Relaxed point defects in Ga4C3 (R-3m)

Each is one defect in a periodic cell, named by the atoms that it adds and removes. Nearby atoms may have rearranged, and its site needn't be the most stable one. Unless it was free, the lattice is the bulk crystal's, which may come from another functional.

One C vacancy (C26Ga36, charge -4), loosely relaxed in r2SCAN:
62
Lattice="-5.057 -8.7591 0 5.057 -8.7591 0 1.6857 -4.8661 8.7641" pbc="T T T"
C -3.315 -11.775 -0.001
C -0.007 -5.846 0.033
C -1.713 -2.997 0.016
Ga -0.011 -13.683 0.914
Ga -1.755 -10.677 0.913
Ga 1.733 -10.672 0.921
Ga -3.658 -7.961 1.01
Ga 3.658 -7.945 0.992
Ga -0.005 -7.812 1.015
Ga -1.715 -4.86 1.015
Ga 1.701 -4.864 1.027
Ga -0.03 -1.686 0.981
C -0.021 -13.63 2.928
C -1.706 -10.706 2.93
C 1.674 -16.548 3.033
C 3.348 -13.631 3.012
C 1.67 -10.706 2.957
C 5.032 -10.722 3.019
C -0.016 -7.79 3.013
C 3.346 -7.789 3.026
C 1.663 -4.871 3.02
Ga -0.018 -11.681 3.235
Ga -1.691 -14.608 3.309
Ga 1.66 -14.599 3.3
Ga -3.388 -11.666 3.308
Ga 3.352 -11.681 3.292
Ga -1.698 -8.765 3.297
Ga 1.676 -8.761 3.283
Ga -0.019 -17.529 3.398
Ga -0.026 -5.847 3.358
Ga 1.711 -16.538 5.398
Ga 5.07 -10.719 5.447
Ga 3.374 -7.775 5.447
Ga 1.702 -4.857 5.361
Ga 0.005 -13.623 5.474
Ga 3.38 -13.62 5.455
Ga -1.67 -10.703 5.465
Ga 1.7 -10.704 5.523
Ga 0.024 -7.785 5.458
C 0.022 -17.514 5.734
C -1.665 -14.596 5.738
C 1.698 -14.594 5.738
C -3.351 -11.662 5.73
C -1.664 -8.753 5.743
C 0.009 -5.836 5.723
C 0.012 -11.678 5.799
C 3.389 -11.68 5.826
C 1.705 -8.755 5.83
Ga -0.013 -17.524 7.727
Ga 3.401 -17.519 7.739
Ga 1.685 -14.574 7.736
Ga 1.706 -20.701 7.768
Ga -1.966 -14.434 7.772
Ga 5.321 -14.418 7.751
Ga -0.056 -11.711 7.836
Ga 3.438 -11.71 7.844
Ga 1.702 -8.703 7.842
C 3.405 -19.371 8.739
C 1.692 -16.54 8.722
C 0.09 -13.632 8.759
C 3.273 -13.622 8.754
C 5.009 -10.623 8.756

One C vacancy (C26Ga36, charge +2), loosely relaxed in r2SCAN:
62
Lattice="-5.057 -8.7591 0 5.057 -8.7591 0 1.6857 -4.8661 8.7641" pbc="T T T"
C 0.002 -17.519 0.044
C -1.701 -8.747 0.03
C 1.698 -8.744 0.033
C -3.365 -5.861 0.028
C -0.002 -5.844 0.007
C -1.658 -2.922 0.026
Ga -0.015 -13.611 1.002
Ga -1.678 -10.737 1.002
Ga 1.715 -10.695 0.998
Ga -3.371 -7.789 1.043
Ga -0.011 -7.774 1.03
Ga 3.37 -7.801 1.031
Ga -1.674 -4.886 1.031
Ga 1.692 -4.865 0.998
Ga -0.012 -1.947 1.026
C -0.015 -13.621 2.987
C 3.361 -13.633 3.017
C -1.694 -10.714 2.986
C 1.665 -10.715 2.973
C -0.019 -7.782 3.017
C 1.668 -4.868 2.991
C 1.676 -16.546 3.088
C 5.048 -10.714 3.066
C 3.351 -7.783 3.077
Ga -0.007 -17.521 3.281
Ga -1.695 -14.564 3.296
Ga 1.666 -14.573 3.304
Ga -3.353 -11.693 3.309
Ga -0.011 -11.68 3.311
Ga 3.333 -11.693 3.313
Ga -1.678 -8.783 3.305
Ga 1.644 -8.784 3.306
Ga -0.005 -5.838 3.311
Ga 5.073 -10.798 5.346
Ga 3.268 -7.713 5.315
Ga 1.769 -16.504 5.374
Ga 0.006 -13.609 5.426
Ga 3.402 -13.636 5.404
Ga -1.662 -10.715 5.434
Ga 1.677 -10.717 5.429
Ga 0.01 -7.768 5.403
Ga 1.69 -4.867 5.414
C -1.658 -14.586 5.782
C 1.675 -14.584 5.798
C -3.344 -11.667 5.777
C 0.013 -11.679 5.764
C 3.364 -11.658 5.769
C -1.671 -8.781 5.796
C 1.704 -8.787 5.765
C 0.019 -5.836 5.774
Ga 0.011 -17.521 7.67
Ga 5.069 -14.591 7.747
Ga -0.001 -11.681 7.747
Ga 1.7 -20.437 7.764
Ga 3.38 -17.523 7.775
Ga -1.673 -14.593 7.767
Ga 1.683 -14.593 7.778
Ga 3.364 -11.681 7.757
Ga 1.682 -8.767 7.75
C 1.668 -16.555 8.723
C 3.383 -7.802 8.744
C 5.053 -10.701 8.755

One C vacancy (C26Ga36, charge -2), loosely relaxed in r2SCAN:
62
Lattice="-5.057 -8.7591 0 5.057 -8.7591 0 1.6857 -4.8661 8.7641" pbc="T T T"
C -0.005 -5.839 0.024
Ga 3.496 -7.888 0.869
Ga -3.399 -7.795 0.855
Ga -0.033 -1.802 0.89
Ga -0.018 -13.631 0.962
Ga -1.702 -10.716 0.963
Ga 1.642 -10.724 0.98
Ga 0.006 -7.822 1.042
Ga 1.709 -4.853 1.037
Ga -1.715 -4.842 1.041
C 1.662 -16.551 2.863
C 5.037 -10.7 2.92
C 3.368 -7.795 2.903
C -0.022 -13.629 2.974
C 3.353 -13.626 3.043
C -1.708 -10.709 2.974
C 1.663 -10.708 2.986
C -0.014 -7.785 3.043
C 1.664 -4.871 3.05
Ga -0.004 -17.515 3.318
Ga -1.696 -14.621 3.251
Ga 1.66 -14.62 3.317
Ga -3.401 -11.667 3.264
Ga -0.023 -11.684 3.322
Ga 3.367 -11.665 3.297
Ga -1.72 -8.757 3.311
Ga 1.696 -8.754 3.292
Ga -0.019 -5.84 3.281
Ga 3.402 -13.626 5.44
Ga 1.706 -10.7 5.437
Ga 0.024 -7.765 5.438
Ga 1.688 -4.869 5.446
Ga 1.703 -16.544 5.474
Ga -0.012 -13.63 5.464
Ga -1.685 -10.719 5.456
Ga 5.084 -10.72 5.486
Ga 3.379 -7.763 5.503
C 0.019 -17.515 5.702
C 1.697 -14.6 5.712
C -1.669 -8.758 5.713
C -3.354 -11.684 5.837
C 0.019 -11.676 5.769
C 3.39 -11.675 5.783
C 1.706 -8.755 5.783
C -1.685 -14.589 5.856
C 0.02 -5.833 5.892
Ga -0.024 -17.534 7.716
Ga 3.399 -17.541 7.715
Ga 1.675 -14.562 7.712
Ga 0.037 -11.66 7.776
Ga 3.387 -11.672 7.793
Ga 1.703 -8.748 7.796
Ga 1.713 -20.57 7.867
Ga 5.07 -14.588 7.899
Ga -1.804 -14.503 7.891
C 1.688 -16.547 8.731
C 3.428 -19.353 8.763
C -1.613 -16.66 8.76
C 0.128 -13.638 8.763
C 3.239 -13.615 8.755
C 4.986 -10.594 8.756
C -0.058 -7.895 8.758

One C vacancy (C26Ga36, charge -3, atomic moments summing to 0.6 μB), relaxed in r2SCAN:
62
Lattice="-5.057 -8.7591 0 5.057 -8.7591 0 1.6857 -4.8661 8.7641" pbc="T T T"
C -0.005 -5.844 0.031
C -1.731 -3.01 0.002
Ga -0.018 -13.66 0.932
Ga -1.736 -10.697 0.932
Ga -3.512 -7.872 0.93
Ga 3.584 -7.92 0.939
Ga -0.033 -1.732 0.947
Ga 1.691 -10.699 0.952
Ga 0.004 -7.814 1.027
Ga -1.71 -4.852 1.028
Ga 1.704 -4.859 1.034
C -0.023 -13.627 2.947
C -1.708 -10.706 2.947
C 1.67 -16.546 2.955
C 3.352 -13.627 3.027
C 1.667 -10.706 2.972
C 5.036 -10.711 2.985
C -0.014 -7.786 3.027
C 3.358 -7.789 2.979
C 1.664 -4.869 3.034
Ga -1.695 -14.612 3.289
Ga 1.66 -14.603 3.306
Ga -3.394 -11.667 3.296
Ga -0.021 -11.679 3.272
Ga 3.358 -11.672 3.3
Ga -1.705 -8.76 3.304
Ga 1.684 -8.758 3.294
Ga -0.021 -5.841 3.327
Ga -0.009 -17.52 3.356
Ga 1.704 -16.542 5.427
Ga 3.388 -13.623 5.449
Ga 1.693 -4.864 5.405
Ga -0.002 -13.625 5.463
Ga -1.676 -10.71 5.455
Ga 1.703 -10.704 5.484
Ga 5.077 -10.718 5.462
Ga 0.023 -7.78 5.45
Ga 3.378 -7.772 5.468
C 0.02 -17.515 5.722
C 1.696 -14.598 5.725
C -1.668 -8.756 5.728
C -1.674 -14.595 5.783
C -3.352 -11.673 5.771
C 0.015 -11.677 5.782
C 3.391 -11.678 5.808
C 1.706 -8.757 5.809
C 0.012 -5.837 5.799
Ga -0.02 -17.529 7.723
Ga 3.394 -17.53 7.727
Ga 1.678 -14.572 7.726
Ga 1.713 -20.65 7.808
Ga -1.895 -14.467 7.822
Ga 5.186 -14.512 7.825
Ga -0.011 -11.686 7.803
Ga 3.419 -11.691 7.823
Ga 1.704 -8.724 7.823
C 1.688 -16.542 8.724
C 3.417 -19.37 8.753
C 0.102 -13.629 8.761
C 3.264 -13.625 8.754
C 4.998 -10.611 8.757
C 3.432 -7.889 8.762

One C vacancy (C26Ga36, charge +1, atomic moments summing to 0.6 μB), loosely relaxed in r2SCAN:
62
Lattice="-5.057 -8.7591 0 5.057 -8.7591 0 1.6857 -4.8661 8.7641" pbc="T T T"
C 0.002 -17.52 0.014
C 0.023 -11.67 0.02
C -1.686 -8.759 0.008
C 1.694 -8.762 0.018
C 3.378 -5.88 0.038
C -3.37 -5.843 0.008
C -0.002 -5.844 0.009
C -1.677 -2.919 0.012
C 1.668 -2.909 0.023
Ga -0.012 -13.618 1.008
Ga -1.682 -10.735 1.005
Ga 1.697 -10.708 1.032
Ga -3.381 -7.796 1.009
Ga -0.003 -7.786 1.018
Ga 3.383 -7.809 1.042
Ga -1.682 -4.872 1.017
Ga 1.698 -4.862 0.997
Ga -0.009 -1.933 1.036
C 1.68 -16.541 3.016
C -0.015 -13.622 2.994
C 3.361 -13.628 3.009
C -1.695 -10.71 2.99
C 1.67 -10.712 3.014
C 5.043 -10.711 3.047
C -0.016 -7.784 3.009
C 1.671 -4.865 2.991
C 3.348 -7.786 3.054
Ga -1.697 -14.576 3.295
Ga 1.671 -14.584 3.296
Ga -3.365 -11.685 3.308
Ga -0.012 -11.68 3.322
Ga 3.346 -11.687 3.321
Ga -1.687 -8.772 3.297
Ga 1.653 -8.775 3.312
Ga -0.005 -5.837 3.307
Ga -0.002 -17.515 3.39
Ga 1.696 -16.543 5.346
Ga 5.07 -10.717 5.344
Ga 3.337 -7.759 5.305
Ga 0.005 -13.615 5.428
Ga 3.399 -13.635 5.405
Ga -1.668 -10.711 5.434
Ga 1.682 -10.713 5.429
Ga 0.008 -7.771 5.404
Ga 1.693 -4.865 5.411
C -1.655 -14.608 5.769
C 1.671 -14.607 5.782
C -3.36 -11.654 5.766
C 0.01 -11.679 5.768
C 3.378 -11.646 5.779
C -1.696 -8.771 5.774
C 1.718 -8.779 5.775
C 0.019 -5.836 5.768
Ga 0.021 -17.527 7.686
Ga 5.063 -14.597 7.75
Ga 1.681 -20.423 7.752
Ga 3.365 -17.506 7.759
Ga -1.669 -14.614 7.753
Ga 1.694 -14.612 7.768
Ga 0.002 -11.68 7.75
Ga 3.385 -11.685 7.769
Ga 1.692 -8.749 7.761

One C vacancy (C26Ga36, charge -1, atomic moments summing to 0.7 μB), relaxed in r2SCAN:
62
Lattice="-5.057 -8.7591 0 5.057 -8.7591 0 1.6857 -4.8661 8.7641" pbc="T T T"
C 1.727 -14.527 0.003
C -1.58 -8.77 0.002
C -0.01 -5.839 0.025
Ga -3.344 -7.798 0.908
Ga 3.462 -7.83 0.873
Ga 0.033 -1.842 0.892
Ga -0.024 -13.618 0.982
Ga -1.685 -10.729 0.983
Ga 1.639 -10.718 0.996
Ga 0.011 -7.817 1.046
Ga 1.706 -4.857 1.044
Ga -1.693 -4.845 1.047
C 1.671 -16.552 2.896
C 5.043 -10.697 2.908
C 3.368 -7.793 2.898
C -0.023 -13.628 2.985
C 3.353 -13.623 3.037
C -1.704 -10.716 2.986
C 1.663 -10.706 2.991
C -0.015 -7.788 3.039
C 1.663 -4.873 3.053
Ga -0.008 -17.514 3.318
Ga -1.696 -14.62 3.256
Ga 1.658 -14.614 3.324
Ga -3.398 -11.67 3.268
Ga -0.019 -11.685 3.339
Ga 3.369 -11.659 3.289
Ga -1.713 -8.768 3.33
Ga 1.696 -8.752 3.294
Ga -0.021 -5.843 3.293
Ga 3.396 -13.615 5.422
Ga 1.702 -10.699 5.419
Ga 0.025 -7.771 5.43
Ga 1.691 -4.87 5.441
Ga 1.704 -16.541 5.463
Ga -0.013 -13.632 5.463
Ga -1.686 -10.725 5.467
Ga 5.081 -10.716 5.485
Ga 3.378 -7.764 5.497
C 0.02 -17.512 5.701
C 1.698 -14.597 5.716
C -1.67 -8.761 5.719
C -3.36 -11.687 5.848
C 0.019 -11.678 5.765
C 3.387 -11.668 5.772
C 1.706 -8.756 5.772
C -1.685 -14.591 5.858
C 0.012 -5.832 5.859
Ga -0.023 -17.528 7.71
Ga 3.377 -17.54 7.71
Ga 1.672 -14.568 7.709
Ga 5.019 -14.59 7.846
Ga 0.042 -11.667 7.76
Ga 3.369 -11.657 7.774
Ga 1.707 -8.765 7.775
Ga 1.648 -20.535 7.864
Ga -1.774 -14.559 7.882
C 1.692 -16.546 8.732
C 3.263 -13.615 8.753
C 4.986 -10.586 8.756
C -0.044 -7.857 8.753
C 3.442 -7.906 8.762

One Ga vacancy (C27Ga35, charge -3), relaxed in r2SCAN:
62
Lattice="-5.057 -8.7591 0 5.057 -8.7591 0 1.6857 -4.8661 8.7641" pbc="T T T"
C 3.353 -11.674 0.005
C 0.141 -11.603 0.105
C 3.39 -6.001 0.076
C 1.552 -2.827 0.076
Ga -0.14 -13.55 0.894
Ga -1.69 -10.863 0.897
Ga 1.842 -4.778 0.884
Ga -3.384 -7.795 0.954
Ga -0.008 -7.808 1.008
Ga -1.708 -4.861 1.006
Ga 1.688 -10.707 1.089
Ga 3.392 -7.791 1.062
Ga 0.006 -1.933 1.061
C 1.661 -16.549 2.896
C -0.027 -13.625 2.93
C -1.709 -10.711 2.93
C 1.687 -4.859 2.924
C 3.347 -13.624 3.005
C 5.024 -10.694 3.005
C -0.016 -7.795 3.005
C 3.361 -7.808 3.006
C 1.68 -10.701 3.078
Ga 0.007 -5.829 3.235
Ga -1.698 -14.627 3.308
Ga 1.651 -14.629 3.279
Ga -3.408 -11.666 3.306
Ga -0.023 -11.681 3.307
Ga -1.737 -8.757 3.286
Ga 3.385 -11.67 3.37
Ga 1.696 -8.741 3.371
Ga 0.004 -17.511 3.48
Ga 0.012 -13.633 5.429
Ga 3.382 -13.635 5.42
Ga -1.682 -10.7 5.425
Ga 1.707 -10.699 5.418
Ga 0.004 -7.78 5.418
Ga 1.696 -4.867 5.43
C 0.021 -17.515 5.598
Ga 1.648 -16.571 5.64
Ga 5.063 -10.654 5.583
Ga 3.426 -7.816 5.581
C 0.013 -11.678 5.726
C -1.673 -14.599 5.756
C 1.701 -14.602 5.764
C -3.359 -11.679 5.754
C 3.387 -11.688 5.798
C -1.675 -8.753 5.759
C 1.693 -8.75 5.796
C 0.015 -5.838 5.774
Ga 0.013 -11.671 7.717
Ga 1.66 -20.412 7.753
Ga 3.357 -17.494 7.768
Ga -1.673 -14.634 7.755
Ga 1.7 -14.622 7.771
Ga 5.064 -14.594 7.773
Ga 3.405 -11.681 7.788
Ga 1.703 -8.73 7.786
C 0.016 -13.612 8.722
C -1.666 -10.697 8.723
C 1.68 -4.87 8.729
C 3.362 -13.641 8.763
C 1.659 -10.718 8.753

One interstitial C atom (C28Ga36, charge +2), loosely relaxed in r2SCAN:
64
Lattice="-5.057 -8.7591 0 5.057 -8.7591 0 1.6857 -4.8661 8.7641" pbc="T T T"
C 1.663 -14.63 0.006
C 0.014 -11.691 0.012
C -1.64 -8.782 0.002
C 3.336 -5.802 0.003
C -4.618 -9.009 0.408
Ga -0.004 -7.784 1.033
Ga -1.693 -4.866 1.017
Ga 1.668 -4.87 1.041
Ga -0.006 -13.618 1.068
Ga -1.638 -10.742 1.076
Ga 1.668 -10.723 1.058
Ga -3.131 -7.712 1.107
Ga 3.121 -7.645 1.052
Ga 0.043 -2.192 1.104
C -0.017 -13.63 3.035
C 3.353 -13.624 2.993
C -1.692 -10.715 3.033
C 1.669 -10.705 3.017
C 5.05 -10.732 3.045
C -0.009 -7.786 3
C 3.357 -7.784 2.983
C 1.668 -4.873 3.011
C 1.703 -16.54 3.051
Ga -0.001 -17.516 3.248
Ga 3.342 -11.684 3.345
Ga -1.704 -14.591 3.357
Ga 1.673 -14.587 3.355
Ga -3.359 -11.696 3.391
Ga -0.004 -11.684 3.358
Ga -1.67 -8.778 3.366
Ga 1.674 -8.764 3.355
Ga -0.014 -5.838 3.356
Ga 1.699 -16.547 5.409
Ga 0.011 -13.62 5.41
Ga 3.355 -13.607 5.399
Ga -1.657 -10.701 5.419
Ga 1.689 -10.7 5.407
Ga 5.044 -10.689 5.374
Ga 0.012 -7.797 5.41
Ga 3.389 -7.794 5.407
Ga 1.686 -4.869 5.517
C -3.365 -11.653 5.72
C 0.016 -11.679 5.748
C 3.378 -11.67 5.732
C 1.702 -8.755 5.73
C -0.018 -5.845 5.714
C 0.017 -17.512 5.753
C -1.672 -14.6 5.781
C 1.693 -14.599 5.765
C -1.668 -8.761 5.772
Ga 1.643 -20.193 7.66
Ga 0.017 -17.515 7.724
Ga 3.378 -17.519 7.748
Ga -1.434 -14.74 7.712
Ga 4.816 -14.673 7.658
Ga 1.689 -14.601 7.731
Ga 0.016 -11.661 7.707
Ga 3.323 -11.643 7.689
Ga 1.691 -8.767 7.697
C 6.301 -13.376 8.358
C -1.651 -16.582 8.762
C 3.324 -13.603 8.763
C 1.671 -10.694 8.752
C 0.021 -7.756 8.759

One interstitial C atom (C28Ga36, charge +4), loosely relaxed in r2SCAN:
64
Lattice="-5.057 -8.7591 0 5.057 -8.7591 0 1.6857 -4.8661 8.7641" pbc="T T T"
C 0.015 -17.51 0.024
Ga -3.362 -7.783 0.924
Ga -0.002 -7.779 0.927
Ga -1.68 -4.866 0.927
Ga -0.003 -13.613 0.978
Ga -1.674 -10.713 0.983
Ga 1.653 -10.725 0.984
Ga 3.354 -7.759 1.002
Ga 1.692 -4.866 0.999
Ga 0.018 -1.976 1.005
C -1.724 -6.816 2.841
C 2.047 -16.337 2.909
C 3.376 -14.061 2.9
C -0.08 -13.588 2.921
C -1.696 -10.783 2.929
C -0.393 -7.552 2.895
C 1.629 -10.733 2.958
C 5.079 -10.737 2.979
C 3.351 -7.741 2.974
C 1.738 -4.831 2.959
Ga -1.693 -14.566 3.365
Ga -3.35 -11.694 3.361
Ga -0.04 -11.698 3.363
Ga -0.107 -17.573 3.451
Ga 1.467 -14.467 3.536
Ga 3.352 -11.577 3.456
Ga -1.679 -9.001 3.534
Ga 1.768 -8.823 3.459
Ga 0.195 -5.727 3.532
Ga 1.705 -16.539 5.524
Ga 3.387 -13.634 5.547
Ga 1.674 -10.72 5.497
Ga 5.098 -10.721 5.472
Ga 3.385 -7.752 5.478
Ga -0.03 -13.602 5.596
Ga -1.675 -10.75 5.584
Ga 0.007 -7.776 5.551
Ga 1.738 -4.84 5.567
C 0.016 -17.516 5.673
C 1.688 -14.587 5.709
C 3.387 -11.678 5.675
C -1.668 -8.771 5.707
C 1.703 -8.758 5.674
C -1.672 -14.595 5.781
C -3.354 -11.677 5.783
C 0.014 -11.677 5.766
C 0.031 -5.829 5.767
Ga 0.001 -17.515 7.715
Ga 3.366 -17.526 7.73
Ga 1.676 -14.597 7.732
Ga 3.387 -11.656 7.712
Ga 1.715 -8.756 7.713
Ga 1.663 -20.417 7.769
Ga -1.684 -14.628 7.769
Ga 5.074 -14.589 7.798
Ga 0.013 -11.664 7.755
C 1.69 -16.543 8.68
C 0.015 -13.636 8.72
C 3.35 -13.611 8.733
C -1.686 -10.689 8.72
C 1.707 -10.693 8.698
C 5.034 -10.695 8.698
C 0.004 -7.808 8.729
C 3.369 -7.806 8.699

One interstitial C atom (C28Ga36, charge -2), loosely relaxed in r2SCAN:
64
Lattice="-5.057 -8.7591 0 5.057 -8.7591 0 1.6857 -4.8661 8.7641" pbc="T T T"
C 0.018 -11.67 0.005
C 3.383 -11.641 0.003
C 1.72 -8.766 0.006
C 3.391 -5.873 0.001
C 1.666 -2.889 0.001
C 0.019 -17.509 0.748
Ga -0.007 -13.686 0.99
Ga -1.741 -10.684 0.986
Ga 1.719 -10.686 1.017
Ga -0.007 -7.784 1.004
Ga -1.683 -4.876 1
Ga 1.679 -4.867 1.006
Ga -3.359 -7.771 1.171
Ga 3.369 -7.79 1.172
Ga -0.005 -1.95 1.175
C -0.016 -13.633 2.962
C 3.35 -13.626 2.968
C -1.707 -10.707 2.959
C 1.668 -10.71 3.009
C -0.016 -7.796 2.974
C 1.663 -4.873 2.952
Ga -0.016 -17.522 3.228
C 1.7 -16.53 3.177
C 5.03 -10.744 3.154
C 3.321 -7.781 3.152
Ga 1.674 -14.575 3.35
Ga -0.021 -11.684 3.275
Ga 3.342 -11.697 3.343
Ga -1.679 -8.774 3.339
Ga 1.653 -8.769 3.347
Ga -1.714 -14.575 3.405
Ga -3.369 -11.707 3.406
Ga -0.007 -5.839 3.379
Ga 1.692 -16.546 5.386
Ga 0.031 -13.616 5.419
Ga 3.363 -13.611 5.426
Ga -1.658 -10.688 5.421
Ga 5.053 -10.679 5.36
Ga 0.009 -7.81 5.415
Ga 3.398 -7.809 5.362
Ga 1.704 -10.701 5.49
Ga 1.699 -4.863 5.541
C -1.637 -14.604 5.613
C -3.346 -11.641 5.612
C -0.016 -5.855 5.588
C 0.021 -17.513 5.814
C 1.701 -14.589 5.79
C 0.015 -11.675 5.756
C 3.39 -11.678 5.806
C -1.666 -8.759 5.797
C 1.701 -8.752 5.802
Ga 1.689 -20.435 7.591
Ga -1.684 -14.595 7.593
Ga 5.043 -14.613 7.594
Ga -0.034 -11.698 7.748
Ga 0.005 -17.516 7.759
Ga 3.368 -17.509 7.765
Ga 1.691 -14.601 7.761
Ga 3.425 -11.702 7.778
Ga 1.691 -8.699 7.774
C 1.667 -4.876 8.018
C -0.034 -13.619 8.759
C -1.699 -10.744 8.761
C 1.666 -10.714 8.76

One interstitial C atom (C28Ga36, charge -4), loosely relaxed in r2SCAN:
64
Lattice="-5.057 -8.7591 0 5.057 -8.7591 0 1.6857 -4.8661 8.7641" pbc="T T T"
C -0.038 -11.72 0.063
C -3.188 -5.871 0.092
Ga 0.533 -7.468 0.624
Ga 0.005 -13.656 1.019
Ga -1.767 -10.698 1.004
Ga 1.702 -10.7 1.003
Ga 3.403 -7.773 0.964
Ga -0.108 -1.982 0.972
Ga 0.817 -4.673 1.126
Ga -2.563 -7.671 1.319
Ga -1.519 -5.165 1.478
C -0.691 -7.221 1.963
C -0.105 -13.659 3.001
C -1.732 -10.743 2.985
C 1.615 -10.7 2.954
C 5.008 -10.722 2.976
C 3.273 -7.81 2.952
C 1.559 -4.892 2.964
Ga -0.057 -17.517 3.136
C 1.632 -16.591 3.138
Ga -1.817 -14.605 3.249
Ga -3.401 -11.713 3.303
C -0.188 -7.769 3.3
C 3.173 -13.599 3.382
Ga -0.024 -11.7 3.354
Ga 3.293 -11.64 3.426
Ga 1.554 -8.76 3.387
Ga 1.541 -14.64 3.471
Ga -1.782 -8.88 3.613
Ga -0.104 -5.776 3.611
Ga 5.17 -10.639 5.334
Ga 3.371 -7.794 5.379
Ga -0.064 -13.661 5.51
Ga 3.27 -13.577 5.482
Ga -0.095 -7.699 5.454
Ga 1.658 -4.837 5.465
Ga 1.65 -16.555 5.591
C 3.466 -11.612 5.619
Ga -1.647 -10.721 5.559
Ga 1.723 -10.675 5.631
C 1.63 -8.699 5.638
C -1.753 -14.615 5.704
C 0.036 -11.699 5.726
C -3.315 -11.672 5.78
C -0.052 -5.744 5.764
C -0.031 -17.511 5.865
C 1.632 -14.599 5.903
C -1.705 -8.774 5.925
Ga 3.714 -11.343 7.523
Ga 1.576 -8.673 7.636
Ga -1.822 -14.596 7.734
Ga 5.026 -14.504 7.692
Ga 0.075 -11.692 7.738
Ga 1.871 -20.545 7.837
Ga -0.074 -17.55 7.872
Ga 3.498 -17.566 7.917
Ga 1.589 -14.593 7.872
C 1.935 -10.712 8.151
C 5.028 -16.342 8.565
C -0.211 -13.758 8.574
C 0.25 -19.578 8.657
C 3.407 -13.718 8.721
C 6.626 -13.677 8.664
C 3.297 -7.791 8.718

One interstitial C atom (C28Ga36, charge +1, atomic moments summing to 0.7 μB), loosely relaxed in r2SCAN:
64
Lattice="-5.057 -8.7591 0 5.057 -8.7591 0 1.6857 -4.8661 8.7641" pbc="T T T"
C 1.663 -14.634 0.004
C 0.018 -11.694 0.009
C 1.632 -8.74 0.004
C 3.328 -5.807 0.015
C -4.631 -9.016 0.443
Ga 1.677 -10.715 1.045
Ga -0.007 -7.794 1.028
Ga 3.142 -7.664 1.034
Ga -1.693 -4.867 1.014
Ga 1.674 -4.865 1.038
Ga -0.008 -13.64 1.052
Ga -1.636 -10.74 1.059
Ga -3.174 -7.75 1.101
Ga 0.038 -2.132 1.116
C -0.017 -13.633 3.027
C 3.351 -13.627 2.988
C -1.692 -10.715 3.015
C 1.671 -10.708 3.013
C -0.006 -7.788 2.997
C 3.36 -7.788 2.979
C 1.668 -4.873 3.008
C 1.704 -16.541 3.066
C 5.046 -10.737 3.072
Ga 0.002 -17.522 3.241
Ga -0.005 -11.685 3.347
Ga 3.345 -11.689 3.342
Ga -1.706 -14.594 3.353
Ga 1.675 -14.592 3.35
Ga -3.359 -11.697 3.408
Ga -1.668 -8.777 3.362
Ga 1.677 -8.764 3.352
Ga -0.013 -5.839 3.365
Ga 1.698 -16.546 5.4
Ga 0.008 -13.621 5.412
Ga 3.353 -13.608 5.402
Ga -1.66 -10.696 5.423
Ga 1.69 -10.7 5.418
Ga 5.044 -10.688 5.357
Ga 0.01 -7.793 5.414
Ga 3.391 -7.791 5.412
Ga 1.683 -4.863 5.524
C 3.377 -11.67 5.75
C -3.361 -11.648 5.693
C 1.702 -8.752 5.738
C -0.019 -5.844 5.698
C 0.017 -17.512 5.756
C -1.675 -14.597 5.785
C 1.691 -14.597 5.767
C 0.014 -11.677 5.752
C -1.666 -8.758 5.777
Ga 1.647 -20.253 7.649
Ga 0.011 -17.519 7.726
Ga -1.457 -14.721 7.731
Ga 1.692 -14.591 7.736
Ga 4.86 -14.635 7.664
Ga 0.008 -11.67 7.719
Ga 3.322 -11.645 7.705
Ga 1.694 -8.745 7.713
Ga 3.378 -17.518 7.751
C 6.316 -13.369 8.322
C -1.643 -16.577 8.749
C 0.053 -13.645 8.76
C 1.667 -10.69 8.756
C 0.022 -7.751 8.761

One interstitial C atom (C28Ga36, charge +3, atomic moments summing to 0.6 μB), loosely relaxed in r2SCAN:
64
Lattice="-5.057 -8.7591 0 5.057 -8.7591 0 1.6857 -4.8661 8.7641" pbc="T T T"
C 5.057 -8.763 0.005
Ga -3.363 -7.781 0.932
Ga -1.686 -4.862 0.949
Ga 0.008 -13.621 0.983
Ga -1.674 -10.705 0.986
Ga 1.672 -10.719 0.985
Ga 0.003 -7.791 0.959
Ga 3.365 -7.772 1.005
Ga 1.681 -4.872 0.996
Ga 0.008 -1.962 1.011
C -1.72 -6.808 2.811
C 2.02 -16.353 2.898
C 3.376 -14.008 2.913
C -0.071 -13.591 2.93
C -1.695 -10.774 2.935
C -0.346 -7.58 2.92
C 1.635 -10.73 2.96
C 5.072 -10.729 2.988
C 3.352 -7.748 2.982
C 1.732 -4.834 2.956
Ga -0.061 -17.543 3.441
Ga -1.693 -14.567 3.359
Ga -3.354 -11.692 3.357
Ga -0.035 -11.695 3.36
Ga 3.351 -11.63 3.44
Ga 1.724 -8.797 3.438
Ga 1.482 -14.478 3.536
Ga -1.685 -8.983 3.532
Ga 0.182 -5.731 3.54
Ga 1.694 -16.546 5.503
Ga 3.382 -13.627 5.511
Ga 1.68 -10.714 5.492
Ga 5.085 -10.719 5.466
Ga 0.005 -7.782 5.501
Ga 3.379 -7.763 5.471
Ga -0.03 -13.604 5.597
Ga -1.676 -10.749 5.588
Ga 1.734 -4.843 5.564
C 0.007 -17.521 5.702
C 1.686 -14.591 5.711
C 3.384 -11.676 5.699
C -1.673 -8.771 5.712
C 1.698 -8.758 5.694
C 0.024 -5.831 5.744
C -1.674 -14.599 5.78
C -3.36 -11.677 5.779
C 0.015 -11.676 5.773
Ga 0.001 -17.518 7.728
Ga 3.371 -17.519 7.73
Ga 1.687 -14.597 7.732
Ga 3.386 -11.665 7.722
Ga 1.706 -8.751 7.721
Ga 1.66 -20.416 7.768
Ga -1.684 -14.63 7.772
Ga 5.076 -14.592 7.768
Ga 0.029 -11.661 7.768
C 1.695 -16.542 8.686
C 0.017 -13.64 8.716
C 3.364 -13.616 8.718
C -1.69 -10.688 8.715
C 1.705 -10.695 8.708
C 5.044 -10.701 8.716
C 0.006 -7.79 8.717
C 3.369 -7.8 8.716
